Relaxed structures: I-42d AgAlTe2(101) on R-3m CuInO2(01-12)

2 cells of AgAlTe2(101) on 4 of CuInO2(01-12), with [010] along [01-1-1]; the film is strained by −2.9% and −3.9% in the plane and +3.7% along its normal. The learned potential PET-MAD placed the film on the substrate, for up to three pairs of terminations. DFT then relaxed up to 6 Å on each side of the interface, with the rest of the substrate held and the rest of the film rigid, and the same atoms of each slab alone.

The interface (16 Ag, 16 Al, 36 Cu, 36 In, 72 O and 32 Te atoms), relaxed in r2SCAN+rVV10:
208
Lattice="0 6.0915 0 -13.1971 0 0 0 0 60.48" pbc="T T F"
O -9.898 0.641 7.102
O -6.599 0.641 7.102
O -3.299 0.641 7.102
O 0 0.641 7.102
In -11.548 1.771 7.703
In -8.248 1.771 7.703
In -4.949 1.771 7.703
In -1.65 1.771 7.703
Cu -9.897 5.005 7.698
Cu -6.598 5.005 7.698
Cu -3.299 5.005 7.698
Cu 0.001 5.005 7.698
O -9.897 3.211 8.125
O -6.598 3.211 8.125
O -3.299 3.211 8.125
O 0.001 3.211 8.125
O -11.548 1.597 9.85
O -8.248 1.597 9.85
O -4.949 1.597 9.85
O -1.65 1.597 9.85
In -9.898 2.924 10.313
In -6.599 2.924 10.313
In -3.3 2.924 10.313
In 0 2.924 10.313
Cu -11.545 5.954 10.414
Cu -8.246 5.954 10.414
Cu -4.947 5.954 10.414
Cu -1.647 5.954 10.414
O -11.548 4.205 10.908
O -8.248 4.205 10.908
O -4.949 4.205 10.908
O -1.65 4.205 10.908
O -9.898 2.47 12.461
O -6.599 2.47 12.461
O -3.299 2.47 12.461
O 0 2.47 12.461
Cu -9.898 0.731 13.034
Cu -6.599 0.731 13.034
Cu -3.299 0.731 13.034
Cu 0 0.731 13.034
In -11.547 3.776 13.034
In -8.248 3.776 13.034
In -4.949 3.776 13.034
In -1.65 3.776 13.034
O -9.898 5.083 13.606
O -6.599 5.083 13.606
O -3.299 5.083 13.606
O 0 5.083 13.606
O -11.547 3.364 15.175
O -8.248 3.364 15.175
O -4.949 3.364 15.175
O -1.65 3.364 15.175
Cu -11.547 1.624 15.748
Cu -8.248 1.624 15.748
Cu -4.949 1.624 15.748
Cu -1.65 1.624 15.748
In -9.898 4.67 15.748
In -6.599 4.67 15.748
In -3.299 4.67 15.748
In 0 4.67 15.748
O -11.547 5.976 16.32
O -8.248 5.976 16.32
O -4.949 5.976 16.32
O -1.65 5.976 16.32
O -9.898 4.257 17.889
O -6.599 4.257 17.889
O -3.299 4.257 17.889
O 0 4.257 17.889
Cu -9.898 2.518 18.461
Cu -6.599 2.518 18.461
Cu -3.299 2.518 18.461
Cu 0 2.518 18.461
In -11.547 5.563 18.461
In -8.248 5.563 18.461
In -4.949 5.563 18.461
In -1.65 5.563 18.461
O -9.898 0.778 19.034
O -6.599 0.778 19.034
O -3.299 0.778 19.034
O 0 0.778 19.034
O -11.547 5.151 20.603
O -8.248 5.151 20.603
O -4.949 5.151 20.603
O -1.65 5.151 20.603
In -9.898 0.365 21.175
In -6.599 0.365 21.175
In -3.299 0.365 21.175
In 0 0.365 21.175
Cu -11.547 3.411 21.175
Cu -8.248 3.411 21.175
Cu -4.949 3.411 21.175
Cu -1.65 3.411 21.175
O -11.547 1.672 21.748
O -8.248 1.672 21.748
O -4.949 1.672 21.748
O -1.65 1.672 21.748
O -9.898 6.044 23.317
O -6.599 6.044 23.317
O -3.299 6.044 23.317
O 0 6.044 23.317
In -11.547 1.259 23.889
In -8.248 1.259 23.889
In -4.949 1.259 23.889
In -1.65 1.259 23.889
Cu -9.898 4.304 23.889
Cu -6.599 4.304 23.889
Cu -3.299 4.304 23.889
Cu 0 4.304 23.889
O -9.898 2.565 24.462
O -6.599 2.565 24.462
O -3.299 2.565 24.462
O 0 2.565 24.462
O -11.542 0.807 26.029
O -1.659 0.848 26.018
O -8.236 0.868 26.023
O -4.957 0.872 26.039
In -13.188 2.116 26.585
In -9.903 2.194 26.584
In -6.603 2.171 26.616
In -3.301 2.185 26.583
Cu -8.251 5.235 26.635
Cu -4.96 5.228 26.614
Cu -1.608 5.219 26.634
Cu -11.573 5.176 26.706
O -1.602 3.458 27.119
O -11.611 3.404 27.233
O -8.216 3.484 27.162
O -4.971 3.489 27.182
O -9.809 1.6 28.62
O -0.089 1.637 28.744
O -3.284 1.746 28.69
O -6.595 1.855 28.834
Cu -9.895 5.869 28.875
Cu -3.138 6.057 29.038
Cu -0.139 5.885 29.147
In -1.651 3.042 29.234
In -8.307 3.07 29.309
In -4.881 3.172 29.319
Cu -6.687 0.098 29.362
In -11.524 2.768 29.392
O -10.019 4.188 29.546
O -3.17 4.368 29.626
O -0.009 4.18 30.13
O -6.693 4.486 30.085
Te -11.179 0.546 31.438
Al -13.116 4.9 31.775
Al -6.598 4.329 31.876
Te -4.615 2.677 32.082
Te -2.036 0.197 32.366
Te -8.959 3.414 32.404
Al -3.862 4.785 33.458
Al -10.703 1.886 33.591
Te -6.089 0.047 33.736
Te -12.744 3.426 33.947
Ag -1.445 1.497 34.717
Ag -8.04 4.545 34.824
Te -10.038 0.306 35.541
Te -3.449 3.282 35.582
Ag -5.568 1.586 36.188
Ag -12.108 4.732 36.278
Te -1.02 0.175 37.142
Te -7.619 3.221 37.142
Al -9.594 1.657 37.712
Al -2.995 4.703 37.712
Te -5.01 0.065 38.451
Te -11.608 3.11 38.451
Al -0.407 1.648 39.206
Al -7.006 4.694 39.206
Te -8.961 0.191 39.778
Te -2.362 3.237 39.778
Ag -4.389 1.597 40.651
Ag -10.987 4.643 40.651
Te -12.995 0.298 41.361
Te -6.396 3.343 41.361
Ag -8.427 1.627 42.069
Ag -1.829 4.673 42.069
Te -3.887 0.175 42.958
Te -10.486 3.221 42.958
Al -12.461 1.657 43.528
Al -5.862 4.703 43.528
Te -7.877 0.065 44.267
Te -1.278 3.11 44.267
Al -3.274 1.648 45.023
Al -9.873 4.694 45.023
Te -11.828 0.191 45.594
Te -5.23 3.237 45.594
Ag -7.256 1.597 46.468
Ag -0.657 4.643 46.468
Te -2.665 0.298 47.178
Te -9.264 3.343 47.178
Ag -11.294 1.627 47.885
Ag -4.696 4.673 47.885
Te -6.748 0.189 48.809
Te -0.15 3.235 48.809
Al -2.139 1.674 49.327
Al -8.737 4.72 49.327
Te -10.793 0.059 50.081
Te -4.194 3.105 50.081
Al -6.148 1.589 50.96
Al -12.746 4.635 50.96
Te -1.699 0.035 51.315
Te -8.298 3.08 51.315
Ag -10.84 2.04 51.949
Ag -4.241 5.086 51.949
Ag -0.482 2.003 52.554
Ag -7.08 5.048 52.554
Te -5.537 0.894 53.383
Te -12.136 3.94 53.383

The strained slab of I-42d AgAlTe2(101) alone (16 Ag, 16 Al and 32 Te atoms), relaxed in r2SCAN+rVV10:
64
Lattice="0 6.0915 0 -13.1971 0 0 0 0 35.84" pbc="T T F"
Te -11.223 0.11 6.918
Te -4.622 3.149 6.918
Te -2.167 0.196 7.86
Te -8.764 3.242 7.858
Al -6.52 2.088 8.197
Al -13.119 5.137 8.197
Al -10.589 1.676 8.868
Al -3.991 4.72 8.868
Te -6.062 0.057 9.671
Te -12.662 3.103 9.67
Ag -1.596 1.402 10.271
Ag -8.194 4.447 10.27
Te -10.035 0.313 11.061
Te -3.437 3.358 11.061
Ag -5.497 1.704 11.806
Ag -12.096 4.75 11.806
Te -1.023 0.18 12.68
Te -7.621 3.226 12.68
Al -9.596 1.663 13.25
Al -2.998 4.708 13.25
Te -5.012 0.07 13.99
Te -11.611 3.116 13.99
Al -0.41 1.654 14.745
Al -7.008 4.699 14.745
Te -8.964 0.197 15.316
Te -2.365 3.242 15.316
Ag -4.392 1.603 16.19
Ag -10.99 4.648 16.19
Te -12.998 0.303 16.9
Te -6.399 3.349 16.9
Ag -8.43 1.633 17.608
Ag -1.832 4.678 17.608
Te -3.89 0.18 18.497
Te -10.489 3.226 18.497
Al -12.464 1.663 19.067
Al -5.865 4.708 19.067
Te -7.879 0.07 19.806
Te -1.281 3.116 19.806
Al -3.277 1.654 20.562
Al -9.876 4.699 20.562
Te -11.831 0.197 21.133
Te -5.232 3.242 21.133
Ag -7.259 1.603 22.006
Ag -0.66 4.648 22.006
Te -2.668 0.303 22.717
Te -9.266 3.349 22.717
Ag -11.297 1.633 23.424
Ag -4.699 4.678 23.424
Te -6.751 0.195 24.348
Te -0.153 3.24 24.348
Al -2.141 1.679 24.866
Al -8.74 4.725 24.866
Te -10.796 0.064 25.619
Te -4.197 3.11 25.619
Al -6.15 1.595 26.499
Al -12.749 4.641 26.499
Te -1.702 0.04 26.854
Te -8.301 3.086 26.854
Ag -10.843 2.046 27.488
Ag -4.244 5.092 27.488
Ag -0.484 2.008 28.093
Ag -7.083 5.054 28.093
Te -5.54 0.9 28.922
Te -12.139 3.946 28.922

The interface (16 Ag, 16 Al, 36 Cu, 36 In, 72 O and 32 Te atoms), relaxed in r2SCAN+rVV10:
208
Lattice="0 6.0915 0 -13.1971 0 0 0 0 60.48" pbc="T T F"
O -9.898 0.641 7.133
O -6.599 0.641 7.133
O -3.299 0.641 7.133
O 0 0.641 7.133
In -11.548 1.771 7.734
In -8.248 1.771 7.734
In -4.949 1.771 7.734
In -1.65 1.771 7.734
Cu -9.897 5.005 7.73
Cu -6.598 5.005 7.73
Cu -3.299 5.005 7.73
Cu 0.001 5.005 7.73
O -9.897 3.211 8.156
O -6.598 3.211 8.156
O -3.299 3.211 8.156
O 0.001 3.211 8.156
O -11.548 1.597 9.882
O -8.248 1.597 9.882
O -4.949 1.597 9.882
O -1.65 1.597 9.882
In -9.898 2.924 10.345
In -6.599 2.924 10.345
In -3.3 2.924 10.345
In 0 2.924 10.345
Cu -11.545 5.954 10.445
Cu -8.246 5.954 10.445
Cu -4.947 5.954 10.445
Cu -1.647 5.954 10.445
O -11.548 4.205 10.939
O -8.248 4.205 10.939
O -4.949 4.205 10.939
O -1.65 4.205 10.939
O -9.898 2.47 12.492
O -6.599 2.47 12.492
O -3.299 2.47 12.492
O 0 2.47 12.492
Cu -9.898 0.731 13.065
Cu -6.599 0.731 13.065
Cu -3.299 0.731 13.065
Cu 0 0.731 13.065
In -11.547 3.776 13.065
In -8.248 3.776 13.065
In -4.949 3.776 13.065
In -1.65 3.776 13.065
O -9.898 5.083 13.637
O -6.599 5.083 13.637
O -3.299 5.083 13.637
O 0 5.083 13.637
O -11.547 3.364 15.206
O -8.248 3.364 15.206
O -4.949 3.364 15.206
O -1.65 3.364 15.206
Cu -11.547 1.624 15.779
Cu -8.248 1.624 15.779
Cu -4.949 1.624 15.779
Cu -1.65 1.624 15.779
In -9.898 4.67 15.779
In -6.599 4.67 15.779
In -3.299 4.67 15.779
In 0 4.67 15.779
O -11.547 5.976 16.351
O -8.248 5.976 16.351
O -4.949 5.976 16.351
O -1.65 5.976 16.351
O -9.898 4.257 17.92
O -6.599 4.257 17.92
O -3.299 4.257 17.92
O 0 4.257 17.92
Cu -9.898 2.518 18.493
Cu -6.599 2.518 18.493
Cu -3.299 2.518 18.493
Cu 0 2.518 18.493
In -11.547 5.563 18.493
In -8.248 5.563 18.493
In -4.949 5.563 18.493
In -1.65 5.563 18.493
O -9.898 0.778 19.065
O -6.599 0.778 19.065
O -3.299 0.778 19.065
O 0 0.778 19.065
O -11.547 5.151 20.634
O -8.248 5.151 20.634
O -4.949 5.151 20.634
O -1.65 5.151 20.634
In -9.898 0.365 21.207
In -6.599 0.365 21.207
In -3.299 0.365 21.207
In 0 0.365 21.207
Cu -11.547 3.411 21.207
Cu -8.248 3.411 21.207
Cu -4.949 3.411 21.207
Cu -1.65 3.411 21.207
O -11.547 1.672 21.779
O -8.248 1.672 21.779
O -4.949 1.672 21.779
O -1.65 1.672 21.779
O -9.898 6.044 23.348
O -6.599 6.044 23.348
O -3.299 6.044 23.348
O 0 6.044 23.348
In -11.547 1.259 23.921
In -8.248 1.259 23.921
In -4.949 1.259 23.921
In -1.65 1.259 23.921
Cu -9.898 4.304 23.921
Cu -6.599 4.304 23.921
Cu -3.299 4.304 23.921
Cu 0 4.304 23.921
O -9.898 2.565 24.493
O -6.599 2.565 24.493
O -3.299 2.565 24.493
O 0 2.565 24.493
O -4.968 0.851 26.05
O -11.532 0.846 26.056
O -1.646 0.807 26.059
O -8.249 0.859 26.065
In -3.3 2.111 26.622
In 0 2.13 26.622
In -9.887 2.15 26.646
In -6.612 2.206 26.613
Cu -11.559 5.199 26.597
Cu -8.266 5.209 26.615
Cu -4.927 5.209 26.609
Cu -1.646 5.161 26.651
O -11.546 3.455 27.131
O -4.909 3.464 27.138
O -1.664 3.412 27.214
O -8.283 3.486 27.218
O -13.138 1.681 28.747
O -6.606 1.799 28.709
O -3.345 1.639 28.765
O -9.911 1.794 28.844
Cu -6.46 0.032 29.111
Cu -13.141 5.963 29.152
In -1.651 2.946 29.342
In -11.538 3.143 29.262
In -4.968 3.113 29.27
Cu -3.431 5.948 29.317
Cu -10.025 0.05 29.391
In -8.254 3.259 29.412
O -6.517 4.439 29.706
O -0.025 4.228 29.808
O -9.986 4.414 29.91
O -3.298 4.177 29.961
Ag -5.191 0.842 31.267
Te -1.761 0.553 31.609
Ag -10.024 0.548 32.018
Te -7.64 2.138 31.965
Ag -13.184 4.632 32.139
Ag -2.898 4.078 32.35
Te -11.853 2.547 33.263
Te -5.236 5.309 33.496
Al -0.741 1.075 33.933
Al -7.381 3.872 33.898
Te -9.349 5.498 34.522
Te -2.774 2.532 34.669
Al -4.768 0.968 35.377
Al -11.31 4.043 35.377
Te -0.131 5.595 35.942
Te -6.753 2.507 36.031
Ag -8.821 0.93 36.851
Ag -2.222 3.975 36.851
Te -10.828 2.676 37.561
Te -4.23 5.722 37.561
Ag -12.859 0.96 38.269
Ag -6.261 4.005 38.269
Te -1.72 2.553 39.158
Te -8.319 5.599 39.158
Al -3.696 0.99 39.728
Al -10.294 4.035 39.728
Te -5.71 2.443 40.467
Te -12.309 5.488 40.467
Al -7.706 0.981 41.223
Al -1.108 4.027 41.223
Te -9.662 2.569 41.794
Te -3.063 5.615 41.794
Ag -11.688 0.93 42.667
Ag -5.089 3.975 42.667
Te -0.498 2.676 43.378
Te -7.097 5.722 43.378
Ag -2.529 0.96 44.085
Ag -9.128 4.005 44.085
Te -4.588 2.553 44.974
Te -11.186 5.599 44.974
Al -6.563 0.99 45.544
Al -13.161 4.035 45.544
Te -8.577 2.443 46.284
Te -1.979 5.488 46.284
Al -10.573 0.981 47.039
Al -3.975 4.027 47.039
Te -12.529 2.569 47.61
Te -5.93 5.615 47.61
Ag -1.446 1.022 48.459
Ag -8.044 4.067 48.459
Te -3.502 2.685 49.222
Te -10.1 5.731 49.222
Ag -5.345 0.745 50.019
Ag -11.943 3.791 50.019
Te -7.484 2.441 50.616
Te -0.885 5.486 50.616
Al -9.561 1.017 51.411
Al -2.962 4.063 51.411
Al -0.443 1.426 52.094
Al -7.042 4.472 52.094
Te -11.392 2.575 52.429
Te -4.793 5.621 52.429
Te -2.339 2.494 53.365
Te -8.937 5.54 53.365

The strained slab of I-42d AgAlTe2(101) alone (16 Ag, 16 Al and 32 Te atoms), relaxed in r2SCAN+rVV10:
64
Lattice="0 6.0915 0 -13.1971 0 0 0 0 35.84" pbc="T T F"
Te -1.408 0.189 6.917
Te -8.008 3.235 6.917
Ag -6.461 1.299 7.738
Ag -13.062 4.343 7.741
Ag -9.307 1.328 8.345
Ag -2.71 4.375 8.344
Te -11.847 2.378 8.983
Te -5.248 5.424 8.982
Al -0.792 0.878 9.344
Al -7.39 3.924 9.342
Te -2.744 2.397 10.216
Te -9.343 5.442 10.218
Al -4.804 0.971 10.971
Al -11.404 4.017 10.972
Te -6.783 2.539 11.502
Te -0.185 5.585 11.502
Ag -8.829 0.906 12.409
Ag -2.23 3.952 12.409
Te -10.836 2.653 13.119
Te -4.238 5.698 13.119
Ag -12.867 0.936 13.827
Ag -6.269 3.982 13.827
Te -1.728 2.53 14.716
Te -8.327 5.576 14.716
Al -3.703 0.967 15.286
Al -10.302 4.012 15.286
Te -5.718 2.419 16.025
Te -12.316 5.465 16.025
Al -7.714 0.958 16.781
Al -1.116 4.003 16.781
Te -9.669 2.546 17.352
Te -3.071 5.592 17.352
Ag -11.696 0.906 18.226
Ag -5.097 3.952 18.226
Te -0.506 2.653 18.936
Te -7.105 5.698 18.936
Ag -2.537 0.936 19.643
Ag -9.136 3.982 19.643
Te -4.596 2.53 20.532
Te -11.194 5.576 20.532
Al -6.571 0.967 21.102
Al -13.169 4.012 21.102
Te -8.585 2.419 21.842
Te -1.986 5.465 21.842
Al -10.581 0.958 22.597
Al -3.983 4.003 22.597
Te -12.537 2.546 23.168
Te -5.938 5.592 23.168
Ag -1.454 0.998 24.017
Ag -8.052 4.044 24.017
Te -3.51 2.662 24.78
Te -10.108 5.708 24.78
Ag -5.353 0.722 25.577
Ag -11.951 3.767 25.577
Te -7.492 2.417 26.174
Te -0.893 5.463 26.174
Al -9.569 0.994 26.969
Al -2.97 4.039 26.969
Al -0.451 1.403 27.652
Al -7.05 4.449 27.652
Te -11.399 2.552 27.987
Te -4.801 5.598 27.987
Te -2.347 2.471 28.923
Te -8.945 5.517 28.923
